Relaxed surfaces of InLi5O4 (Pbca)

Miller indices refer to the conventional cell with roughly a = 9.3 Å, b = 9.5 Å, c = 9.2 Å. A slab's termination, or an adsorbate's site, needn't be the most stable one. Unless it was free, the lattice is the bulk crystal's, which may come from another functional.

A (111) slab (16 In, 80 Li and 64 O atoms), relaxed in RPBE with the first 76 atoms held:
160
Lattice="13.5033 0 0 6.7024 11.8276 0 0 0 24.7597" pbc="T T F"
Li 12.056 11.025 10.2
Li 3.711 2.462 10.277
Li 4.897 5.02 10.332
In 10.468 8.099 10.321
Li 13.435 8.204 10.255
Li 18.468 11.38 10.447
Li 10.265 1.901 10.472
Li 13.486 2.087 10.514
In 15.245 4.917 10.532
Li 11.988 5.375 10.577
O 11.771 3.285 10.812
O 13.686 6.288 10.841
O 15.122 9.196 10.81
O 3.674 0.322 10.915
O 1.786 2.89 10.928
O 8.6 2.925 10.877
O 6.846 0.213 11.005
O 13.578 0.174 11.001
O 10.176 6.11 10.967
O 16.908 6.128 11.003
O 5.349 3.095 11.079
O 6.576 6.082 11.136
O 8.7 9.012 11.081
O 10.068 0.116 11.211
O 18.64 9.225 11.221
O 11.951 9.261 11.17
Li 7.062 9.984 11.395
Li 10.084 4.151 11.549
Li 8.2 7.058 11.561
Li 5 7.236 11.647
Li 15.431 7.459 11.595
Li 2.051 1.06 11.682
In 7.117 4.125 11.67
Li 5.251 1.203 11.819
Li 16.838 9.893 11.83
Li 10.084 10.441 11.797
Li 8.323 1.232 12.046
Li 13.616 9.996 11.989
Li 12.08 3.154 12.713
Li 13.489 6.217 12.771
Li 15.152 3.183 12.941
Li 10.268 6.321 12.93
Li 3.518 5.772 12.962
In 13.286 0.26 13.089
Li 4.849 3.326 13.078
Li 8.602 8.977 13.112
Li 10.319 0.235 13.211
Li 11.674 8.754 13.164
Li 5.402 9.156 13.199
Li 6.54 6.229 13.365
O 10.335 4.269 13.549
O 8.465 6.988 13.539
O 15.154 6.953 13.59
O 7.025 10.131 13.623
O 1.55 1.29 13.681
O 4.901 7.202 13.679
O 5.114 1.496 13.832
O 3.225 4.064 13.845
O 6.825 4.212 13.759
O 13.557 4.172 13.755
O 10.197 10.085 13.756
O 16.929 10.103 13.792
O 8.632 1.101 13.948
O 11.803 1.461 13.883
O 11.983 7.017 13.95
O 13.419 9.926 13.919
Li 6.916 2.299 14.246
Li 15.117 10.838 14.182
In 11.86 11.297 14.227
Li 10.138 2.485 14.287
Li 8.637 4.834 14.312
In 16.637 8.115 14.438
Li 8.705 11.193 14.428
Li 3.189 1.924 14.483
Li 13.67 8.009 14.505
Li 15.049 5.188 14.56
Li 5.126 7.06 7.335
Li 6.801 10.017 7.474
Li 16.902 10.192 7.517
Li 8.35 7.08 7.582
Li 8.663 1.027 7.662
Li 5.379 1.102 7.743
Li 10.244 9.724 7.662
Li 3.44 4.029 7.848
In 6.516 4.057 7.821
Li 11.769 7.263 7.8
Li 13.151 9.964 7.842
O 17.063 8.138 7.92
O 15.199 10.9 7.948
Li 11.668 0.832 7.957
O 7.015 2.12 8.033
O 4.93 5.287 8.079
O 11.578 11.077 8.129
O 6.713 8.05 8.168
O 13.364 8.117 8.245
O 8.383 10.735 8.165
O 10.213 2.046 8.312
O 3.549 2.187 8.255
O 8.159 5.227 8.252
O 9.912 7.93 8.268
O 18.691 10.828 8.322
O 13.333 1.897 8.421
Li 14.99 2.883 8.424
O 15.356 4.91 8.414
O 11.787 5.399 8.385
Li 15.148 8.652 8.387
Li 13.685 6.162 8.502
In 11.873 3.375 8.635
Li 16.625 6.368 8.614
In 3.118 0.23 8.854
Li 8.858 3.235 8.916
Li 9.966 5.779 8.916
Li 0.226 0.077 8.974
Li 8.266 9.073 9.122
In 18.503 8.888 9.21
Li 6.935 6.425 9.305
Li 6.789 1.884 10.038
In 15.206 11.132 10.019
Li 13.614 2.502 14.722
In 11.9 5.081 14.741
In 8.602 7.325 15.549
Li 6.667 9.789 15.455
Li 5.336 7.14 15.638
Li 11.545 1.15 15.844
Li 6.673 4.308 15.785
Li 17.139 10.434 15.844
In 3.781 4.156 15.906
In 8.53 1.01 16.125
Li 10.48 9.846 16.146
Li 5.413 1.503 16.336
O 7.07 2.488 16.339
Li 13.42 10.051 16.258
O 11.749 11.304 16.345
O 10.19 2.34 16.448
O 8.414 5.386 16.438
Li 11.957 7.562 16.373
O 15.319 10.815 16.375
O 3.351 2.198 16.505
O 13.741 8.097 16.515
O 17.193 8.284 16.492
O 18.946 10.986 16.508
O 15.527 5.136 16.631
O 5.219 5.478 16.595
O 6.889 8.164 16.592
O 13.388 2.266 16.727
O 8.672 10.926 16.68
Li 8.735 3.554 16.803
O 11.906 5.313 16.811
O 10.042 8.075 16.839
In 0.383 0.329 16.939
Li 3.46 0.357 16.911
Li 13.954 6.25 16.918
Li 15.024 3.284 17.017
Li 15.336 8.95 16.96
Li 11.74 3.358 17.098
Li 16.861 6.49 17.097
Li 10.203 6.021 17.243
Li 5.252 9.133 17.178
Li 6.801 6.196 17.286
Li 8.475 9.153 17.425

A (111) slab with H added as an adsorbate (1 H, 16 In, 80 Li and 64 O atoms, net moment 1 μB), relaxed in RPBE with the first 108 atoms held:
161
Lattice="13.5033 0 0 6.7024 11.8276 0 0 0 24.7597" pbc="T T F"
Li 5.126 7.06 6.085
Li 6.801 10.017 6.224
Li 8.35 7.08 6.332
Li 16.902 10.192 6.267
Li 8.663 1.027 6.412
Li 10.244 9.724 6.412
Li 5.379 1.102 6.493
Li 11.769 7.263 6.55
Li 3.44 4.029 6.598
In 6.516 4.057 6.571
Li 13.151 9.964 6.592
Li 11.668 0.832 6.707
O 17.063 8.138 6.67
O 15.199 10.9 6.698
O 7.015 2.12 6.783
O 4.93 5.287 6.829
O 6.713 8.05 6.918
O 8.383 10.735 6.915
O 11.578 11.077 6.879
O 3.549 2.187 7.005
O 8.159 5.227 7.002
O 9.912 7.93 7.018
O 13.364 8.117 6.995
O 10.213 2.046 7.062
O 11.787 5.399 7.135
Li 15.148 8.652 7.137
O 18.691 10.828 7.072
O 13.333 1.897 7.171
Li 14.99 2.883 7.174
O 15.356 4.91 7.164
Li 13.685 6.162 7.252
In 11.873 3.375 7.385
Li 16.625 6.368 7.364
In 3.118 0.23 7.604
Li 0.226 0.077 7.724
Li 8.858 3.235 7.666
Li 9.966 5.779 7.666
Li 8.266 9.073 7.872
In 18.503 8.888 7.96
Li 6.935 6.425 8.055
Li 6.789 1.884 8.788
In 15.206 11.132 8.769
Li 3.711 2.462 9.027
Li 13.435 8.204 9.005
Li 12.056 11.025 8.95
Li 4.897 5.02 9.082
In 10.468 8.099 9.071
Li 10.265 1.901 9.222
Li 18.468 11.38 9.197
Li 13.486 2.087 9.264
In 15.245 4.917 9.282
Li 11.988 5.375 9.327
O 8.6 2.925 9.627
O 11.771 3.285 9.562
O 13.686 6.288 9.591
O 15.122 9.196 9.56
O 3.674 0.322 9.665
O 1.786 2.89 9.678
O 10.176 6.11 9.717
O 6.846 0.213 9.755
O 13.578 0.174 9.751
O 5.349 3.095 9.829
O 16.908 6.128 9.753
O 8.7 9.012 9.831
O 6.576 6.082 9.886
O 11.951 9.261 9.92
O 10.068 0.116 9.961
O 18.64 9.225 9.971
Li 7.062 9.984 10.145
Li 10.084 4.151 10.299
Li 8.2 7.058 10.311
Li 15.431 7.459 10.345
Li 2.051 1.06 10.432
In 7.117 4.125 10.42
Li 5 7.236 10.397
Li 10.084 10.441 10.547
Li 5.251 1.203 10.569
Li 16.838 9.893 10.58
Li 13.616 9.996 10.739
Li 8.323 1.232 10.796
Li 12.08 3.154 11.463
Li 13.489 6.217 11.521
Li 15.152 3.183 11.691
Li 3.518 5.772 11.712
Li 10.268 6.321 11.68
In 13.286 0.26 11.839
Li 4.849 3.326 11.828
Li 11.674 8.754 11.914
Li 8.602 8.977 11.862
Li 5.402 9.156 11.949
Li 10.319 0.235 11.961
Li 6.54 6.229 12.115
O 10.335 4.269 12.299
O 8.465 6.988 12.289
O 15.154 6.953 12.34
O 1.55 1.29 12.431
O 4.901 7.202 12.429
O 7.025 10.131 12.373
O 6.825 4.212 12.509
O 13.557 4.172 12.505
O 10.197 10.085 12.506
O 16.929 10.103 12.542
O 5.114 1.496 12.582
O 11.803 1.461 12.633
O 3.225 4.064 12.595
O 8.632 1.101 12.698
O 11.983 7.017 12.7
O 13.419 9.926 12.669
Li 6.916 2.251 13.046
Li 8.626 4.805 13.008
Li 15.076 10.861 12.984
In 11.867 11.312 13.011
Li 10.135 2.464 13.058
Li 13.66 8.063 13.089
Li 3.224 1.908 13.197
In 16.632 8.136 13.159
Li 8.712 11.213 13.181
Li 15.076 5.15 13.306
Li 13.676 2.405 13.526
In 11.902 5.018 13.475
In 8.496 7.324 14.309
Li 6.81 10.034 14.304
Li 5.326 7.152 14.392
Li 11.719 1.139 14.642
Li 6.67 4.306 14.554
Li 17.163 10.505 14.56
In 3.761 4.145 14.665
Li 11.758 7.52 14.785
Li 10.304 9.888 14.826
In 8.584 1.042 14.887
O 7.067 2.465 15.116
Li 13.36 10.285 15.122
O 15.251 10.823 15.124
O 11.698 11.292 15.123
Li 5.364 1.505 15.211
O 3.395 2.195 15.248
O 10.21 2.364 15.189
O 8.381 5.382 15.212
O 17.085 8.262 15.238
O 8.533 10.885 15.245
O 18.869 11 15.274
O 15.474 5.111 15.369
O 5.178 5.486 15.35
O 6.832 8.144 15.373
O 13.37 2.166 15.456
O 11.916 5.347 15.532
O 10.026 8.06 15.515
Li 3.28 0.339 15.595
Li 8.739 3.57 15.574
O 13.589 8.157 15.61
Li 13.812 5.942 15.735
Li 15.037 3.079 15.751
Li 16.839 6.46 15.839
Li 15.412 9.055 15.76
Li 11.817 3.292 15.855
Li 5.216 9.169 15.871
Li 10.173 6.033 15.969
Li 6.751 6.199 16.077
Li 8.415 9.199 16.163
In 0.248 0.217 16.269
H 13.132 8.261 16.461

A (111) slab with H added as an adsorbate (1 H, 16 In, 80 Li and 64 O atoms, net moment 1 μB), relaxed in RPBE with the first 108 atoms held:
161
Lattice="13.5033 0 0 6.7024 11.8276 0 0 0 24.7597" pbc="T T F"
Li 5.126 7.06 6.085
Li 6.801 10.017 6.224
Li 8.35 7.08 6.332
Li 16.902 10.192 6.267
Li 8.663 1.027 6.412
Li 10.244 9.724 6.412
Li 5.379 1.102 6.493
Li 11.769 7.263 6.55
Li 3.44 4.029 6.598
In 6.516 4.057 6.571
Li 13.151 9.964 6.592
Li 11.668 0.832 6.707
O 17.063 8.138 6.67
O 15.199 10.9 6.698
O 7.015 2.12 6.783
O 4.93 5.287 6.829
O 6.713 8.05 6.918
O 8.383 10.735 6.915
O 11.578 11.077 6.879
O 3.549 2.187 7.005
O 8.159 5.227 7.002
O 9.912 7.93 7.018
O 13.364 8.117 6.995
O 10.213 2.046 7.062
O 11.787 5.399 7.135
Li 15.148 8.652 7.137
O 18.691 10.828 7.072
O 13.333 1.897 7.171
Li 14.99 2.883 7.174
O 15.356 4.91 7.164
Li 13.685 6.162 7.252
In 11.873 3.375 7.385
Li 16.625 6.368 7.364
In 3.118 0.23 7.604
Li 0.226 0.077 7.724
Li 8.858 3.235 7.666
Li 9.966 5.779 7.666
Li 8.266 9.073 7.872
In 18.503 8.888 7.96
Li 6.935 6.425 8.055
Li 6.789 1.884 8.788
In 15.206 11.132 8.769
Li 3.711 2.462 9.027
Li 13.435 8.204 9.005
Li 12.056 11.025 8.95
Li 4.897 5.02 9.082
In 10.468 8.099 9.071
Li 10.265 1.901 9.222
Li 18.468 11.38 9.197
Li 13.486 2.087 9.264
In 15.245 4.917 9.282
Li 11.988 5.375 9.327
O 8.6 2.925 9.627
O 11.771 3.285 9.562
O 13.686 6.288 9.591
O 15.122 9.196 9.56
O 3.674 0.322 9.665
O 1.786 2.89 9.678
O 10.176 6.11 9.717
O 6.846 0.213 9.755
O 13.578 0.174 9.751
O 5.349 3.095 9.829
O 16.908 6.128 9.753
O 8.7 9.012 9.831
O 6.576 6.082 9.886
O 11.951 9.261 9.92
O 10.068 0.116 9.961
O 18.64 9.225 9.971
Li 7.062 9.984 10.145
Li 10.084 4.151 10.299
Li 8.2 7.058 10.311
Li 15.431 7.459 10.345
Li 2.051 1.06 10.432
In 7.117 4.125 10.42
Li 5 7.236 10.397
Li 10.084 10.441 10.547
Li 5.251 1.203 10.569
Li 16.838 9.893 10.58
Li 13.616 9.996 10.739
Li 8.323 1.232 10.796
Li 12.08 3.154 11.463
Li 13.489 6.217 11.521
Li 15.152 3.183 11.691
Li 3.518 5.772 11.712
Li 10.268 6.321 11.68
In 13.286 0.26 11.839
Li 4.849 3.326 11.828
Li 11.674 8.754 11.914
Li 8.602 8.977 11.862
Li 5.402 9.156 11.949
Li 10.319 0.235 11.961
Li 6.54 6.229 12.115
O 10.335 4.269 12.299
O 8.465 6.988 12.289
O 15.154 6.953 12.34
O 1.55 1.29 12.431
O 4.901 7.202 12.429
O 7.025 10.131 12.373
O 6.825 4.212 12.509
O 13.557 4.172 12.505
O 10.197 10.085 12.506
O 16.929 10.103 12.542
O 5.114 1.496 12.582
O 11.803 1.461 12.633
O 3.225 4.064 12.595
O 8.632 1.101 12.698
O 11.983 7.017 12.7
O 13.419 9.926 12.669
Li 6.906 2.261 13.041
Li 10.143 2.478 13.044
Li 8.627 4.823 13.005
Li 15.052 10.879 13.01
Li 13.661 7.96 13.082
In 11.88 11.305 13.059
Li 3.226 1.915 13.188
In 16.623 8.14 13.159
Li 8.72 11.208 13.18
Li 15.074 5.161 13.297
Li 13.673 2.413 13.52
In 11.895 5.041 13.475
In 8.512 7.357 14.303
Li 6.801 10.047 14.302
Li 5.336 7.172 14.377
H 13.464 9.163 14.41
Li 6.677 4.336 14.546
Li 11.72 1.15 14.627
Li 17.141 10.524 14.599
In 3.774 4.172 14.654
In 8.595 1.107 14.883
Li 11.819 7.599 14.92
Li 10.326 9.909 14.902
O 7.06 2.506 15.117
Li 5.336 1.566 15.185
O 3.391 2.227 15.245
O 10.222 2.415 15.175
O 8.383 5.413 15.205
O 17.058 8.296 15.238
O 13.523 8.534 15.176
O 15.229 10.921 15.234
O 11.669 11.384 15.177
O 5.178 5.516 15.347
O 8.529 10.904 15.258
O 18.862 11.019 15.272
O 15.487 5.107 15.386
O 6.827 8.165 15.363
O 13.381 2.186 15.459
O 10.011 8.081 15.547
Li 3.252 0.384 15.604
Li 8.745 3.618 15.573
O 11.922 5.35 15.55
Li 15.092 3.023 15.735
Li 15.337 9.091 15.665
Li 13.307 10.597 15.666
Li 13.785 5.633 15.791
Li 16.836 6.491 15.838
Li 11.809 3.291 15.85
Li 5.202 9.181 15.866
Li 10.174 6.063 15.971
Li 6.758 6.231 16.067
Li 8.392 9.211 16.169
In 0.235 0.228 16.272

A (111) slab (16 In, 80 Li and 64 O atoms), relaxed in RPBE with the first 108 atoms held:
160
Lattice="13.5033 0 0 6.7024 11.8276 0 0 0 24.7597" pbc="T T F"
Li 5.126 7.06 6.085
Li 6.801 10.017 6.224
Li 8.35 7.08 6.332
Li 16.902 10.192 6.267
Li 8.663 1.027 6.412
Li 10.244 9.724 6.412
Li 5.379 1.102 6.493
Li 11.769 7.263 6.55
Li 3.44 4.029 6.598
In 6.516 4.057 6.571
Li 13.151 9.964 6.592
Li 11.668 0.832 6.707
O 17.063 8.138 6.67
O 15.199 10.9 6.698
O 7.015 2.12 6.783
O 4.93 5.287 6.829
O 6.713 8.05 6.918
O 8.383 10.735 6.915
O 11.578 11.077 6.879
O 3.549 2.187 7.005
O 8.159 5.227 7.002
O 9.912 7.93 7.018
O 13.364 8.117 6.995
O 10.213 2.046 7.062
O 11.787 5.399 7.135
Li 15.148 8.652 7.137
O 18.691 10.828 7.072
O 13.333 1.897 7.171
Li 14.99 2.883 7.174
O 15.356 4.91 7.164
Li 13.685 6.162 7.252
In 11.873 3.375 7.385
Li 16.625 6.368 7.364
In 3.118 0.23 7.604
Li 0.226 0.077 7.724
Li 8.858 3.235 7.666
Li 9.966 5.779 7.666
Li 8.266 9.073 7.872
In 18.503 8.888 7.96
Li 6.935 6.425 8.055
Li 6.789 1.884 8.788
In 15.206 11.132 8.769
Li 3.711 2.462 9.027
Li 13.435 8.204 9.005
Li 12.056 11.025 8.95
Li 4.897 5.02 9.082
In 10.468 8.099 9.071
Li 10.265 1.901 9.222
Li 18.468 11.38 9.197
Li 13.486 2.087 9.264
In 15.245 4.917 9.282
Li 11.988 5.375 9.327
O 8.6 2.925 9.627
O 11.771 3.285 9.562
O 13.686 6.288 9.591
O 15.122 9.196 9.56
O 3.674 0.322 9.665
O 1.786 2.89 9.678
O 10.176 6.11 9.717
O 6.846 0.213 9.755
O 13.578 0.174 9.751
O 5.349 3.095 9.829
O 16.908 6.128 9.753
O 8.7 9.012 9.831
O 6.576 6.082 9.886
O 11.951 9.261 9.92
O 10.068 0.116 9.961
O 18.64 9.225 9.971
Li 7.062 9.984 10.145
Li 10.084 4.151 10.299
Li 8.2 7.058 10.311
Li 15.431 7.459 10.345
Li 2.051 1.06 10.432
In 7.117 4.125 10.42
Li 5 7.236 10.397
Li 10.084 10.441 10.547
Li 5.251 1.203 10.569
Li 16.838 9.893 10.58
Li 13.616 9.996 10.739
Li 8.323 1.232 10.796
Li 12.08 3.154 11.463
Li 13.489 6.217 11.521
Li 15.152 3.183 11.691
Li 3.518 5.772 11.712
Li 10.268 6.321 11.68
In 13.286 0.26 11.839
Li 4.849 3.326 11.828
Li 11.674 8.754 11.914
Li 8.602 8.977 11.862
Li 5.402 9.156 11.949
Li 10.319 0.235 11.961
Li 6.54 6.229 12.115
O 10.335 4.269 12.299
O 8.465 6.988 12.289
O 15.154 6.953 12.34
O 1.55 1.29 12.431
O 4.901 7.202 12.429
O 7.025 10.131 12.373
O 6.825 4.212 12.509
O 13.557 4.172 12.505
O 10.197 10.085 12.506
O 16.929 10.103 12.542
O 5.114 1.496 12.582
O 11.803 1.461 12.633
O 3.225 4.064 12.595
O 8.632 1.101 12.698
O 11.983 7.017 12.7
O 13.419 9.926 12.669
Li 6.928 2.253 13.027
Li 10.088 2.49 13.033
Li 8.63 4.81 12.994
Li 15.073 10.826 13.01
In 11.912 11.302 13.023
Li 8.779 11.202 13.06
Li 3.241 1.919 13.205
In 16.59 8.134 13.171
Li 15.073 5.192 13.304
Li 13.594 8.046 13.394
Li 13.616 2.5 13.468
In 11.903 5.09 13.497
Li 6.685 9.791 14.204
In 8.6 7.313 14.303
Li 5.318 7.146 14.366
Li 6.679 4.312 14.53
Li 11.559 1.165 14.585
Li 17.143 10.43 14.591
In 3.78 4.154 14.657
In 8.548 1.012 14.891
Li 10.45 9.844 14.91
Li 5.408 1.518 15.147
O 7.073 2.478 15.099
O 15.305 10.813 15.139
O 11.755 11.298 15.136
O 10.191 2.344 15.204
O 8.4 5.378 15.198
O 17.174 8.289 15.227
Li 13.386 10.076 15.173
O 3.372 2.195 15.259
O 5.21 5.483 15.34
Li 11.931 7.543 15.302
O 6.884 8.16 15.336
O 18.946 10.984 15.252
O 15.522 5.134 15.378
O 13.709 8.111 15.355
O 13.388 2.257 15.468
O 8.682 10.918 15.503
Li 8.729 3.555 15.556
O 11.896 5.32 15.575
O 10.023 8.061 15.618
In 0.388 0.318 15.687
Li 3.453 0.355 15.683
Li 13.955 6.239 15.69
Li 15.342 8.944 15.728
Li 15.022 3.276 15.758
Li 16.863 6.491 15.835
Li 11.748 3.36 15.852
Li 5.246 9.129 15.911
Li 10.165 5.981 15.997
Li 6.787 6.202 16.03
Li 8.459 9.135 16.199
